Relaxed structures from a DFT study of Be on Si's site in GeSi3 (P-4m2)

They can include metastable forms and reference structures, such as a clean host or a free molecule. Learned potentials proposed many of the starting structures, and made any amorphous part.

A periodic cell (BeGe12Si35, charge -2), relaxed in r2SCAN:
48
Lattice="-3.8855 -7.7711 -5.4926 3.8855 -7.7711 5.4926 -7.7711 3.8855 5.4926" pbc="T T T"
Si -5.791 -5.826 -2.782
Si -1.943 -9.689 -2.71
Be -1.944 -5.827 -2.731
Si -1.942 -7.658 -1.517
Si -1.941 -3.998 -1.513
Si -1.929 -11.654 -1.409
Si -5.814 -7.757 -1.406
Si -5.823 -3.901 -1.4
Ge -0.011 -15.499 0.035
Ge -3.882 -11.659 0.004
Ge -0.009 -11.706 0.038
Ge -7.77 -7.759 -0.004
Ge -3.835 -7.781 -0.026
Ge -0.052 -7.787 -0.027
Ge -3.837 -3.871 -0.029
Ge -0.054 -3.862 -0.023
Ge -7.755 -3.838 0.032
Si -3.891 -9.707 1.404
Si 0.008 -9.719 1.392
Si -7.782 -5.815 1.403
Si -3.887 -5.826 1.376
Si 0.001 -5.826 1.365
Si -3.893 -1.951 1.408
Si 0.019 -1.938 1.398
Si 0.134 -13.606 1.503
Si -7.902 -1.943 1.506
Si -1.937 -9.723 2.75
Si -5.825 -5.828 2.745
Si -1.939 -5.828 2.732
Si 1.93 -5.829 2.744
Si -5.862 -1.934 2.713
Si -1.934 -1.93 2.742
Si -5.829 -9.715 2.766
Si 1.931 -9.74 2.779
Si -5.828 -11.662 4.114
Si -5.829 -7.764 4.108
Si -1.952 -7.768 4.085
Si 1.954 -7.777 4.081
Si -5.846 -3.871 4.08
Si -1.944 -3.883 4.079
Si -5.846 -0.007 4.089
Ge -3.876 -7.814 5.528
Ge 0.003 -7.773 5.493
Ge -3.894 -3.887 5.494
Si -3.906 -5.837 6.897
Si 0 -5.833 6.907
Si -3.885 -1.936 6.895
Si -1.954 -5.824 8.246

A periodic cell (BeGe12Si35), relaxed in r2SCAN:
48
Lattice="-3.8855 -7.7711 -5.4926 3.8855 -7.7711 5.4926 -7.7711 3.8855 5.4926" pbc="T T T"
Si -5.804 -5.818 -2.802
Si -1.942 -9.65 -2.745
Si -1.942 -7.628 -1.475
Si -1.943 -3.996 -1.47
Si -1.935 -11.631 -1.41
Si -5.819 -7.742 -1.408
Si -5.826 -3.889 -1.408
Ge -0.007 -15.492 -0.006
Ge -0.01 -11.695 0.003
Ge -3.847 -7.761 -0.041
Ge -0.037 -7.767 -0.04
Ge -7.769 -7.748 -0.021
Ge -3.85 -3.866 -0.044
Ge -0.033 -3.858 -0.041
Ge -7.753 -3.829 -0.001
Si -3.887 -9.699 1.4
Si 0.003 -9.719 1.391
Si -7.777 -5.798 1.408
Si -3.897 -5.815 1.393
Si 0.001 -5.815 1.386
Si -3.89 -1.933 1.41
Si 0.009 -1.915 1.402
Si 0.115 -13.597 1.509
Si -7.892 -1.935 1.513
Si 1.935 -9.75 2.742
Si -5.824 -9.701 2.739
Si -1.937 -9.71 2.726
Si -5.829 -5.816 2.741
Si -1.945 -5.815 2.721
Be -9.714 -1.925 2.705
Si -5.854 -1.929 2.698
Si -1.938 -1.921 2.729
Si -5.823 -11.648 4.102
Si -5.827 -7.764 4.106
Si -1.952 -7.762 4.079
Si 1.95 -7.776 4.08
Si -5.841 -3.861 4.084
Si -1.946 -3.874 4.079
Si -5.836 0.005 4.086
Ge -3.873 -7.808 5.498
Ge 0 -7.766 5.467
Ge -3.892 -3.875 5.475
Ge 0.002 -3.872 5.472
Si -3.899 -5.834 6.893
Si -0.004 -5.821 6.899
Si -3.884 -1.928 6.896
Si -1.951 -5.818 8.225
Si -5.835 -1.928 8.217

A periodic cell (BeGe12Si35, charge -1, atomic moments summing to 0.5 μB), relaxed in r2SCAN:
48
Lattice="-3.8855 -7.7711 -5.4926 3.8855 -7.7711 5.4926 -7.7711 3.8855 5.4926" pbc="T T T"
Si -5.797 -5.825 -2.777
Si -1.946 -9.673 -2.732
Si -1.944 -7.65 -1.479
Si -1.943 -4 -1.474
Si -1.931 -11.644 -1.404
Si -5.824 -7.758 -1.402
Si -5.83 -3.893 -1.396
Ge -0.005 -15.507 0.021
Ge -0.007 -11.693 0.023
Ge -7.773 -7.762 -0.006
Ge -3.851 -7.773 -0.028
Ge -0.036 -7.774 -0.028
Ge -3.853 -3.88 -0.029
Ge -0.034 -3.878 -0.026
Ge -7.758 -3.846 0.022
Si -3.885 -9.71 1.398
Si 0.001 -9.716 1.396
Si -7.778 -5.816 1.409
Si -3.889 -5.828 1.393
Si 0.001 -5.829 1.392
Si -3.892 -1.946 1.406
Si 0.005 -1.939 1.401
Si 0.117 -13.601 1.502
Si -7.891 -1.942 1.506
Si -5.823 -9.713 2.75
Si -1.941 -9.718 2.743
Si -5.826 -5.83 2.747
Si -1.944 -5.83 2.741
Si 1.939 -5.828 2.743
Be -9.716 -1.94 2.736
Si -5.855 -1.94 2.71
Si -1.943 -1.935 2.742
Si 1.936 -9.753 2.757
Si -5.825 -11.655 4.11
Si -5.829 -7.772 4.108
Si -1.956 -7.772 4.095
Si 1.953 -7.786 4.09
Si -5.839 -3.875 4.084
Si -1.948 -3.885 4.089
Si -5.836 -0.007 4.088
Ge -3.882 -7.808 5.519
Ge 0.001 -7.773 5.484
Ge -3.897 -3.889 5.49
Ge 0.004 -3.887 5.485
Si -3.893 -5.837 6.902
Si 0.007 -5.83 6.904
Si -3.883 -1.94 6.897
Si -1.941 -5.824 8.241

A periodic cell (BeGe12Si35, charge -2), relaxed in r2SCAN:
48
Lattice="-3.8855 -7.7711 -5.4926 3.8855 -7.7711 5.4926 -7.7711 3.8855 5.4926" pbc="T T T"
Si -5.71 -5.829 -2.84
Si -2.064 -5.822 -2.837
Si -1.952 -9.709 -2.739
Si -1.885 -11.642 -1.382
Si -5.832 -7.733 -1.442
Si -1.929 -7.726 -1.446
Si -5.844 -3.927 -1.438
Si -1.927 -3.924 -1.442
Ge -3.863 -11.672 0.003
Ge -7.756 -7.772 -0.001
Ge -3.881 -7.777 -0.023
Ge -0.011 -7.778 0.005
Ge -7.775 -3.866 -0.007
Ge -3.883 -3.878 -0.032
Ge -0.008 -3.875 0.006
Ge 0.001 -15.406 0.103
Ge 0.003 -11.793 0.108
Be 0 -13.602 1.396
Si -0.002 -9.75 1.362
Si -3.89 -9.715 1.399
Si -7.777 -5.817 1.398
Si -3.883 -5.825 1.38
Si 0.016 -5.828 1.401
Si -7.808 -1.944 1.437
Si -3.874 -1.946 1.392
Si 0.012 -1.906 1.364
Si -1.934 -9.726 2.742
Si 1.922 -9.719 2.747
Si -5.821 -5.833 2.744
Si -1.941 -5.832 2.743
Si -5.826 -1.938 2.734
Si -1.923 -1.934 2.74
Si -5.827 -9.714 2.769
Si 1.944 -5.83 2.778
Si -5.874 -11.668 4.112
Si -5.875 -7.761 4.11
Si -1.94 -7.781 4.087
Si 2 -7.792 4.104
Si -5.829 -3.882 4.083
Si -1.93 -3.882 4.083
Si -5.827 0.001 4.086
Ge -3.896 -7.787 5.491
Ge 0.022 -7.763 5.485
Ge -3.88 -3.887 5.499
Si -3.894 -5.842 6.898
Si 0.033 -5.837 6.925
Si -3.888 -1.941 6.906
Si -1.936 -5.822 8.233

A periodic cell (BeGe12Si35), relaxed in r2SCAN:
48
Lattice="-3.8855 -7.7711 -5.4926 3.8855 -7.7711 5.4926 -7.7711 3.8855 5.4926" pbc="T T T"
Si -5.735 -5.829 -2.826
Si -2.039 -5.822 -2.822
Si -1.946 -9.689 -2.733
Si -1.916 -11.654 -1.385
Si -5.842 -7.728 -1.405
Si -1.928 -7.727 -1.406
Si -5.851 -3.925 -1.404
Si -1.937 -3.92 -1.399
Ge 0.001 -15.389 0.036
Ge 0.002 -11.812 0.034
Ge -7.762 -7.769 0.012
Ge -3.882 -7.766 -0.022
Ge -0.005 -7.795 0.004
Ge -7.775 -3.86 0.005
Ge -3.893 -3.875 -0.016
Ge -0.01 -3.851 0.005
Si -0.003 -9.785 1.41
Si -3.881 -9.714 1.397
Si -7.782 -5.815 1.42
Si -3.894 -5.827 1.406
Si -0.003 -5.827 1.424
Si -3.883 -1.94 1.423
Si 0.006 -1.866 1.412
Be -0.003 -13.596 1.504
Si -7.799 -1.937 1.463
Si -5.814 -9.714 2.741
Si -1.942 -9.735 2.746
Si -5.833 -5.826 2.747
Si -1.952 -5.828 2.747
Si 1.936 -9.734 2.751
Si 1.933 -5.829 2.753
Si -5.83 -1.936 2.75
Si -1.932 -1.919 2.751
Si -5.853 -11.652 4.116
Si -5.853 -7.775 4.109
Si -1.936 -7.779 4.101
Si 1.965 -7.776 4.112
Si -5.826 -3.887 4.105
Si -1.928 -3.881 4.097
Si -5.829 0.009 4.114
Ge -3.888 -7.792 5.489
Ge 0.008 -7.764 5.497
Ge -3.874 -3.884 5.496
Ge 0.016 -3.901 5.492
Si -3.892 -5.839 6.908
Si 0.018 -5.828 6.947
Si -3.889 -1.945 6.919
Si -1.947 -5.828 8.237

A periodic cell (BeGe12Si35, charge -1, atomic moments summing to 0.6 μB), relaxed in r2SCAN:
48
Lattice="-3.8855 -7.7711 -5.4926 3.8855 -7.7711 5.4926 -7.7711 3.8855 5.4926" pbc="T T T"
Si -5.713 -5.829 -2.831
Si -2.034 -5.826 -2.83
Si -1.899 -11.654 -1.386
Si -5.823 -7.737 -1.426
Si -1.925 -7.735 -1.427
Si -5.828 -3.921 -1.424
Si -1.93 -3.919 -1.424
Ge -3.862 -11.671 -0.002
Ge -7.751 -7.77 -0.005
Ge -3.873 -7.771 -0.021
Ge -7.757 -3.874 -0.008
Ge -3.878 -3.882 -0.019
Ge 0.012 -15.407 0.059
Ge 0.012 -11.796 0.063
Be 0.008 -13.6 1.436
Si 0.014 -9.764 1.387
Si -3.874 -9.715 1.393
Si -7.766 -5.823 1.403
Si -3.882 -5.83 1.395
Si 0.014 -5.83 1.407
Si -7.792 -1.944 1.432
Si -3.873 -1.942 1.401
Si 0.018 -1.897 1.388
Si -5.812 -9.716 2.747
Si -1.926 -9.728 2.738
Si -5.82 -5.833 2.747
Si -1.936 -5.832 2.743
Si -5.823 -1.941 2.735
Si -1.922 -1.931 2.741
Si -9.706 -5.821 2.752
Si -5.846 -11.658 4.111
Si -5.851 -7.774 4.107
Si -1.932 -7.781 4.091
Si 1.984 -7.776 4.108
Si -5.819 -3.886 4.09
Si -1.923 -3.884 4.087
Si -5.819 0.002 4.091
Ge -3.883 -7.783 5.488
Ge 0.018 -7.762 5.488
Ge -7.769 -3.901 5.489
Ge -3.87 -3.887 5.491
Ge -7.771 0.016 5.486
Si -3.876 -5.836 6.899
Si 0.038 -5.831 6.929
Si -3.874 -1.943 6.898
Si -5.823 -5.836 8.241
Si -1.927 -5.824 8.234
Si -5.818 -1.943 8.245

A periodic cell (BeGe24Si71), relaxed in r2SCAN:
96
Lattice="7.7711 0 -10.9852 3.8855 11.6566 -5.4926 7.7711 3.8855 10.9852" pbc="T T T"
Si 9.693 5.819 -13.697
Si 9.728 9.74 -13.74
Si 9.717 7.771 -12.376
Si 9.745 11.703 -12.429
Si 13.62 11.695 -12.397
Ge 7.769 7.772 -10.98
Ge 11.657 7.777 -10.978
Ge 11.664 11.674 -11
Ge 7.763 0.148 -10.891
Ge 7.73 3.8 -10.884
Si 7.771 5.792 -9.574
Si 11.648 5.825 -9.57
Si 7.781 9.711 -9.58
Si 11.658 9.726 -9.584
Si 15.551 13.599 -9.569
Be 7.808 1.879 -9.514
Si 9.635 1.966 -8.294
Si 5.822 5.834 -8.224
Si 9.706 5.82 -8.222
Si 5.827 9.726 -8.225
Si 9.714 9.716 -8.229
Si 13.597 9.717 -8.233
Si 13.6 13.596 -8.23
Si 5.826 3.865 -6.901
Si 9.732 3.854 -6.893
Si 5.829 7.768 -6.884
Si 9.716 7.768 -6.887
Si 13.598 7.774 -6.889
Si 5.801 11.638 -6.854
Si 9.705 11.654 -6.876
Si 13.597 11.656 -6.88
Ge 3.9 0.016 -5.508
Ge 3.881 3.889 -5.474
Ge 7.771 3.885 -5.499
Ge 11.657 3.89 -5.475
Ge 3.88 7.782 -5.465
Ge 7.768 7.771 -5.482
Ge 11.656 7.768 -5.479
Ge 7.755 11.67 -5.472
Ge 11.653 11.655 -5.475
Ge 15.546 11.654 -5.482
Si 3.887 1.939 -4.078
Si 7.771 1.948 -4.084
Si 3.881 5.818 -4.061
Si 7.77 5.821 -4.084
Si 11.667 5.829 -4.069
Si 3.902 9.745 -4.108
Si 7.772 9.717 -4.08
Si 11.655 9.71 -4.073
Si 15.54 9.704 -4.072
Si 11.665 13.6 -4.072
Si 15.552 13.601 -4.083
Si 1.933 1.929 -2.716
Si 5.825 1.937 -2.731
Si 5.826 5.829 -2.731
Si 9.712 5.821 -2.738
Si 13.6 5.818 -2.719
Si 5.821 9.738 -2.739
Si 9.708 9.714 -2.737
Si 13.596 9.704 -2.728
Si 9.723 13.6 -2.737
Si 13.611 13.6 -2.741
Si 5.821 3.88 -1.384
Si 9.715 3.88 -1.387
Si 13.646 3.872 -1.367
Si 5.827 7.779 -1.396
Si 9.705 7.769 -1.398
Si 13.617 7.753 -1.364
Si 13.601 11.648 -1.392
Si 9.719 11.657 -1.39
Si 1.914 3.845 -1.338
Ge 3.878 3.872 0.023
Ge 7.769 3.886 0.012
Ge 11.669 3.895 -0.001
Ge 7.765 7.777 0.007
Ge 11.641 7.768 -0.001
Ge 7.771 11.657 0.007
Ge 11.657 11.657 0.011
Si 7.764 5.833 1.412
Si 11.668 5.828 1.422
Si 7.777 9.719 1.416
Si 11.66 9.708 1.41
Si 11.661 13.599 1.416
Si 3.879 1.937 1.456
Si 9.709 5.832 2.744
Si 13.661 5.892 2.653
Si 5.822 5.827 2.753
Si 9.717 9.711 2.759
Si 9.715 13.603 2.765
Si 5.832 3.886 4.104
Si 9.721 3.888 4.092
Si 9.718 7.768 4.099
Si 9.723 11.652 4.103
Ge 7.776 3.886 5.505
Ge 7.769 7.765 5.503
Si 7.775 5.827 6.913

A periodic cell (BeGe24Si71, charge -1, atomic moments summing to 0.5 μB), relaxed in r2SCAN:
96
Lattice="7.7711 0 -10.9852 3.8855 11.6566 -5.4926 7.7711 3.8855 10.9852" pbc="T T T"
Si 9.705 5.813 -13.703
Si 9.731 9.728 -13.739
Si 9.713 7.774 -12.384
Si 9.731 11.697 -12.425
Si 13.613 11.695 -12.404
Ge 7.774 7.771 -10.974
Ge 11.656 7.772 -10.982
Ge 11.66 11.667 -11.005
Ge 7.764 0.144 -10.889
Ge 7.743 3.778 -10.883
Si 7.772 5.795 -9.595
Si 11.649 5.826 -9.574
Si 7.773 9.719 -9.579
Si 11.655 9.727 -9.586
Si 15.552 13.603 -9.574
Be 7.791 1.927 -9.536
Si 5.908 1.974 -8.325
Si 9.624 1.952 -8.302
Si 5.833 5.822 -8.234
Si 9.703 5.814 -8.232
Si 5.83 9.723 -8.223
Si 9.713 9.713 -8.233
Si 13.596 9.71 -8.238
Si 13.602 13.597 -8.236
Si 9.727 3.85 -6.905
Si 5.824 3.856 -6.911
Si 5.825 7.763 -6.89
Si 9.712 7.764 -6.893
Si 13.597 7.771 -6.887
Si 5.789 11.646 -6.857
Si 9.702 11.657 -6.882
Si 13.597 11.655 -6.887
Ge 3.903 0.01 -5.504
Ge 3.893 3.886 -5.482
Ge 7.77 3.88 -5.509
Ge 11.648 3.891 -5.486
Ge 3.882 7.78 -5.471
Ge 7.767 7.771 -5.488
Ge 11.651 7.766 -5.484
Ge 7.753 11.669 -5.482
Ge 11.652 11.655 -5.486
Ge 15.542 11.653 -5.485
Si 3.883 1.942 -4.079
Si 7.773 1.946 -4.088
Si 3.879 5.823 -4.073
Si 7.768 5.82 -4.092
Si 11.667 5.828 -4.072
Si 7.767 9.72 -4.083
Si 11.657 9.714 -4.078
Si 15.543 9.709 -4.075
Si 3.895 9.752 -4.117
Si 11.657 13.602 -4.078
Si 15.552 13.605 -4.084
Si 1.936 1.931 -2.724
Si 5.829 1.939 -2.739
Si 5.827 5.825 -2.739
Si 9.71 5.825 -2.746
Si 13.599 5.821 -2.721
Si 5.817 9.731 -2.744
Si 9.709 9.711 -2.742
Si 13.597 9.702 -2.733
Si 9.713 13.595 -2.744
Si 13.606 13.596 -2.747
Si 1.904 3.86 -1.351
Si 5.821 3.882 -1.387
Si 9.724 3.885 -1.392
Si 13.645 3.874 -1.37
Si 5.826 7.779 -1.401
Si 9.715 7.769 -1.395
Si 13.629 7.764 -1.368
Si 9.715 11.655 -1.391
Si 13.606 11.653 -1.393
Ge 3.874 3.872 0.013
Ge 7.774 3.885 0.003
Ge 11.672 3.896 0.001
Ge 7.767 7.772 0.001
Ge 11.656 7.763 0
Ge 7.764 11.658 0.001
Ge 11.658 11.654 0.005
Si 3.864 1.942 1.447
Si 7.768 5.832 1.411
Si 11.678 5.831 1.429
Si 7.774 9.72 1.408
Si 11.661 9.709 1.41
Si 11.663 13.599 1.413
Si 9.715 5.828 2.743
Si 5.824 5.824 2.75
Si 9.715 9.709 2.751
Si 9.717 13.602 2.76
Si 5.827 3.882 4.102
Si 9.722 3.885 4.093
Si 9.722 7.769 4.099
Si 9.719 11.653 4.1
Ge 7.776 3.884 5.497
Ge 7.773 7.765 5.498
Si 7.77 5.827 6.91

A periodic cell (BeGe24Si71, charge -2), relaxed in r2SCAN:
96
Lattice="7.7711 0 -10.9852 3.8855 11.6566 -5.4926 7.7711 3.8855 10.9852" pbc="T T T"
Si 9.736 9.731 -13.733
Si 9.708 7.779 -12.402
Si 9.707 11.702 -12.42
Si 13.603 11.696 -12.421
Ge 7.776 7.764 -10.978
Ge 11.653 7.768 -10.992
Ge 7.786 11.654 -10.989
Ge 11.655 11.657 -11.012
Ge 7.776 0.144 -10.891
Ge 7.772 3.749 -10.89
Be 7.772 1.948 -9.568
Si 7.771 5.789 -9.622
Si 11.642 5.821 -9.588
Si 7.765 9.713 -9.586
Si 11.656 9.72 -9.594
Si 15.549 13.595 -9.592
Si 5.935 1.948 -8.32
Si 9.609 1.944 -8.32
Si 5.847 5.813 -8.241
Si 9.696 5.814 -8.242
Si 5.832 9.722 -8.233
Si 9.713 9.714 -8.244
Si 13.6 9.715 -8.244
Si 5.821 3.846 -6.922
Si 9.721 3.845 -6.925
Si 5.822 7.764 -6.907
Si 9.712 7.764 -6.904
Si 13.602 7.77 -6.898
Si 5.783 11.65 -6.871
Si 9.702 11.659 -6.898
Si 13.601 11.66 -6.899
Ge 3.899 3.889 -5.494
Ge 7.772 3.885 -5.517
Ge 11.645 3.89 -5.499
Ge 3.89 7.778 -5.484
Ge 7.766 7.771 -5.498
Ge 11.656 7.768 -5.494
Ge 7.755 11.67 -5.495
Ge 11.651 11.659 -5.498
Ge 15.548 11.659 -5.494
Si 3.873 1.942 -4.092
Si 7.768 1.941 -4.105
Si 3.879 5.83 -4.092
Si 7.772 5.821 -4.097
Si 11.673 5.825 -4.083
Si 7.762 9.718 -4.094
Si 11.658 9.715 -4.091
Si 15.543 9.717 -4.085
Si 3.887 9.756 -4.133
Si 11.663 13.601 -4.086
Si 15.558 13.606 -4.09
Si 5.825 1.944 -2.755
Si 9.713 1.944 -2.758
Si 9.717 5.825 -2.75
Si 5.812 9.728 -2.753
Si 9.71 9.716 -2.75
Si 1.946 1.943 -2.724
Si 1.947 5.819 -2.737
Si 5.828 5.829 -2.75
Si 13.605 5.83 -2.724
Si 13.597 9.7 -2.74
Si 13.611 13.604 -2.747
Si 1.894 3.891 -1.377
Si 5.819 3.885 -1.402
Si 9.725 3.882 -1.401
Si 13.65 3.883 -1.374
Si 5.828 7.78 -1.413
Si 9.725 7.77 -1.403
Si 13.649 7.775 -1.375
Si 9.716 11.66 -1.404
Si 13.608 11.655 -1.409
Ge 3.868 3.87 -0.003
Ge 7.772 3.886 -0.005
Ge 11.676 3.898 -0.001
Ge 7.773 7.771 -0.005
Ge 11.674 7.756 -0.001
Ge 11.663 11.65 -0.001
Ge 7.757 11.65 -0.013
Si 3.852 1.941 1.433
Si 7.766 5.828 1.405
Si 11.693 5.826 1.433
Si 7.78 9.714 1.402
Si 11.668 9.703 1.403
Si 11.656 13.591 1.408
Si 5.823 1.943 2.733
Si 5.816 5.824 2.742
Si 9.721 5.828 2.731
Si 9.722 9.708 2.748
Si 9.71 13.614 2.752
Si 5.829 3.88 4.091
Si 9.718 3.893 4.092
Si 9.718 7.763 4.092
Si 9.723 11.659 4.084
Ge 7.773 3.884 5.498
Ge 7.774 7.77 5.498
Si 7.775 5.826 6.908

A periodic cell (BeGe12Si35), relaxed in HSE06:
48
Lattice="-3.8855 -7.7711 -5.4926 3.8855 -7.7711 5.4926 -7.7711 3.8855 5.4926" pbc="T T T"
Si -5.735 -5.828 -2.819
Si -2.032 -5.822 -2.817
Si -1.937 -9.693 -2.732
Si -1.926 -11.661 -1.381
Si -5.839 -7.731 -1.4
Si -1.938 -7.734 -1.401
Si -5.843 -3.919 -1.4
Si -1.942 -3.913 -1.394
Ge 0.002 -15.396 0.019
Ge 0.003 -11.806 0.022
Ge -7.764 -7.766 0.008
Ge -3.887 -7.762 -0.013
Ge -0.005 -7.796 -0.004
Ge -7.769 -3.87 0.004
Ge -3.894 -3.881 -0.008
Ge -0.007 -3.851 -0.001
Si 0.002 -9.783 1.419
Si -3.881 -9.714 1.394
Si -7.775 -5.821 1.417
Si -3.893 -5.829 1.413
Si -0.004 -5.828 1.42
Si -7.798 -1.94 1.449
Si -3.889 -1.939 1.415
Si 0.002 -1.869 1.427
Be -0.001 -13.596 1.504
Si -5.816 -9.712 2.736
Si -1.943 -9.734 2.745
Si 1.937 -5.827 2.745
Si -5.835 -1.938 2.747
Si 1.946 -9.73 2.753
Si -5.832 -5.825 2.752
Si -1.948 -5.829 2.752
Si -1.944 -1.921 2.755
Si -5.843 -11.647 4.114
Si -5.846 -7.779 4.11
Si -1.943 -7.781 4.103
Si 1.953 -7.767 4.116
Si -5.825 -3.886 4.106
Si -1.934 -3.881 4.101
Si -5.827 0.008 4.11
Ge -3.889 -7.787 5.493
Ge -0.002 -7.762 5.498
Ge -3.879 -3.885 5.496
Ge 0.008 -3.901 5.495
Si -3.885 -5.835 6.907
Si 0.022 -5.827 6.943
Si -3.885 -1.943 6.907
Si -1.942 -5.827 8.238

A periodic cell (BeGe12Si35, charge -1, net moment 1 μB), relaxed in HSE06:
48
Lattice="-3.8855 -7.7711 -5.4926 3.8855 -7.7711 5.4926 -7.7711 3.8855 5.4926" pbc="T T T"
Si -5.719 -5.831 -2.831
Si -2.032 -5.826 -2.829
Si -1.9 -11.649 -1.392
Si -5.83 -7.732 -1.42
Si -1.921 -7.73 -1.422
Si -5.838 -3.929 -1.418
Si -1.922 -3.924 -1.418
Ge 0.012 -15.405 0.044
Ge 0.012 -11.799 0.049
Ge -3.861 -11.673 -0.002
Ge -7.753 -7.774 0.006
Ge -3.875 -7.773 -0.023
Ge -7.767 -3.863 -0.003
Ge -3.879 -3.881 -0.026
Be 0.008 -13.599 1.443
Si 0.007 -9.772 1.389
Si -3.87 -9.716 1.39
Si -7.767 -5.817 1.398
Si -3.876 -5.828 1.385
Si 0.015 -5.83 1.404
Si -7.785 -1.941 1.444
Si -3.863 -1.944 1.396
Si 0.018 -1.884 1.392
Si -5.806 -9.714 2.748
Si -1.929 -9.734 2.748
Si 1.941 -9.733 2.747
Si -5.816 -5.829 2.737
Si -1.935 -5.831 2.743
Si -5.81 -1.938 2.738
Si -1.921 -1.926 2.748
Si -9.705 -5.811 2.753
Si 1.948 -5.829 2.757
Si -5.847 -11.662 4.102
Si -5.848 -7.767 4.101
Si -1.929 -7.779 4.092
Si 1.983 -7.783 4.101
Si -5.817 -3.887 4.088
Si -1.923 -3.883 4.089
Si -5.816 0.004 4.095
Ge -3.882 -7.793 5.487
Ge 0.022 -7.763 5.489
Ge -7.766 -3.906 5.49
Ge -3.872 -3.887 5.494
Ge -7.766 0.024 5.493
Si -3.886 -5.843 6.892
Si 0.032 -5.832 6.928
Si -3.876 -1.947 6.905
Si -1.936 -5.829 8.227

A periodic cell (BeGe12Si35, charge -2), relaxed in HSE06:
48
Lattice="-3.8855 -7.7711 -5.4926 3.8855 -7.7711 5.4926 -7.7711 3.8855 5.4926" pbc="T T T"
Si -5.712 -5.829 -2.835
Si -2.057 -5.824 -2.834
Si -1.95 -9.712 -2.741
Si -1.892 -11.645 -1.381
Si -5.834 -7.735 -1.437
Si -1.931 -7.731 -1.439
Si -5.839 -3.924 -1.434
Si -1.934 -3.923 -1.438
Ge -3.867 -11.669 0.003
Ge -7.76 -7.773 -0.003
Ge -3.883 -7.775 -0.022
Ge -0.009 -7.778 0.003
Ge -7.771 -3.872 -0.007
Ge -3.885 -3.885 -0.023
Ge -0.01 -3.878 0.003
Ge 0.001 -15.413 0.098
Ge 0.002 -11.785 0.102
Be 0.002 -13.6 1.394
Si -3.886 -9.713 1.396
Si 0.006 -9.747 1.364
Si -7.775 -5.821 1.394
Si -3.887 -5.829 1.385
Si 0.013 -5.829 1.398
Si -7.805 -1.945 1.426
Si -3.877 -1.946 1.388
Si 0.011 -1.91 1.363
Si -1.931 -9.725 2.74
Si -5.826 -5.835 2.748
Si -1.942 -5.832 2.744
Si -5.829 -1.939 2.733
Si -1.926 -1.934 2.739
Si -5.824 -9.715 2.764
Si 1.931 -9.715 2.75
Si 1.946 -5.829 2.77
Si -5.869 -11.664 4.115
Si -5.872 -7.765 4.112
Si -1.941 -7.781 4.089
Si 1.993 -7.785 4.109
Si -5.829 -3.882 4.085
Si -1.931 -3.882 4.085
Si -5.829 0.001 4.087
Ge -3.896 -7.782 5.49
Ge 0.017 -7.76 5.489
Ge -3.881 -3.887 5.496
Si -3.888 -5.838 6.894
Si 0.032 -5.833 6.923
Si -3.884 -1.942 6.9
Si -1.935 -5.819 8.237

A periodic cell (BeGe12Si35), relaxed in DD-RSH-CAM:
48
Lattice="-3.8855 -7.7711 -5.4926 3.8855 -7.7711 5.4926 -7.7711 3.8855 5.4926" pbc="T T T"
Si -5.734 -5.828 -2.822
Si -2.035 -5.822 -2.82
Si -1.939 -9.693 -2.731
Si -1.923 -11.659 -1.386
Si -5.84 -7.731 -1.406
Si -1.935 -7.732 -1.407
Si -5.845 -3.92 -1.405
Si -1.94 -3.914 -1.399
Ge 0.001 -15.394 0.023
Ge 0.003 -11.806 0.026
Ge -7.764 -7.767 0.009
Ge -3.886 -7.762 -0.015
Ge -0.005 -7.796 -0.002
Ge -7.77 -3.869 0.004
Ge -3.894 -3.88 -0.01
Ge -0.007 -3.851 0.001
Si 0.001 -9.784 1.422
Si -3.881 -9.714 1.399
Si -7.777 -5.82 1.423
Si -3.893 -5.828 1.417
Si -0.004 -5.829 1.425
Si -3.887 -1.939 1.421
Si 0.003 -1.868 1.429
Be -0.001 -13.596 1.503
Si -7.798 -1.939 1.457
Si -5.816 -9.713 2.738
Si -1.943 -9.734 2.745
Si 1.936 -5.828 2.748
Si -5.833 -1.937 2.747
Si 1.943 -9.731 2.753
Si -5.832 -5.825 2.752
Si -1.948 -5.829 2.751
Si -1.942 -1.92 2.755
Si -5.845 -11.649 4.11
Si -5.848 -7.777 4.105
Si -1.943 -7.781 4.098
Si 1.956 -7.769 4.111
Si -5.825 -3.886 4.101
Si -1.933 -3.881 4.096
Si -5.827 0.007 4.106
Ge -3.889 -7.787 5.493
Ge 0 -7.762 5.497
Ge -3.878 -3.885 5.497
Ge 0.01 -3.902 5.495
Si -3.887 -5.836 6.913
Si 0.021 -5.828 6.949
Si -3.886 -1.944 6.914
Si -1.943 -5.828 8.237

A periodic cell (BeGe12Si35, charge -1, net moment 1 μB), relaxed in DD-RSH-CAM:
48
Lattice="-3.8855 -7.7711 -5.4926 3.8855 -7.7711 5.4926 -7.7711 3.8855 5.4926" pbc="T T T"
Si -5.717 -5.831 -2.834
Si -2.035 -5.825 -2.832
Si -1.897 -11.648 -1.396
Si -5.83 -7.732 -1.426
Si -1.92 -7.728 -1.428
Si -5.839 -3.929 -1.424
Si -1.92 -3.924 -1.423
Ge 0.011 -15.405 0.048
Ge -3.859 -11.673 -0.002
Ge -7.752 -7.774 0.006
Ge -3.874 -7.773 -0.024
Ge -7.768 -3.863 -0.003
Ge -3.878 -3.88 -0.028
Ge 0.012 -11.799 0.053
Be 0.008 -13.599 1.443
Si 0.006 -9.77 1.391
Si -3.871 -9.716 1.396
Si -7.768 -5.817 1.404
Si -3.876 -5.827 1.389
Si 0.015 -5.83 1.409
Si -3.862 -1.944 1.401
Si 0.019 -1.885 1.395
Si -7.786 -1.941 1.45
Si -5.806 -9.714 2.75
Si -1.929 -9.734 2.747
Si 1.939 -9.733 2.746
Si -5.816 -5.829 2.737
Si -1.935 -5.831 2.743
Si -5.81 -1.938 2.737
Si -1.919 -1.926 2.747
Si -9.706 -5.811 2.753
Si 1.948 -5.83 2.76
Si -5.849 -11.663 4.098
Si -5.85 -7.766 4.097
Si -1.929 -7.78 4.088
Si 1.986 -7.785 4.096
Si -5.817 -3.886 4.083
Si -1.923 -3.883 4.084
Si -5.816 0.004 4.09
Ge -3.883 -7.793 5.487
Ge 0.024 -7.763 5.488
Ge -7.766 -3.905 5.491
Ge -3.871 -3.887 5.495
Ge -7.766 0.023 5.494
Si -3.887 -5.843 6.898
Si 0.033 -5.832 6.934
Si -3.876 -1.947 6.912
Si -1.936 -5.829 8.226
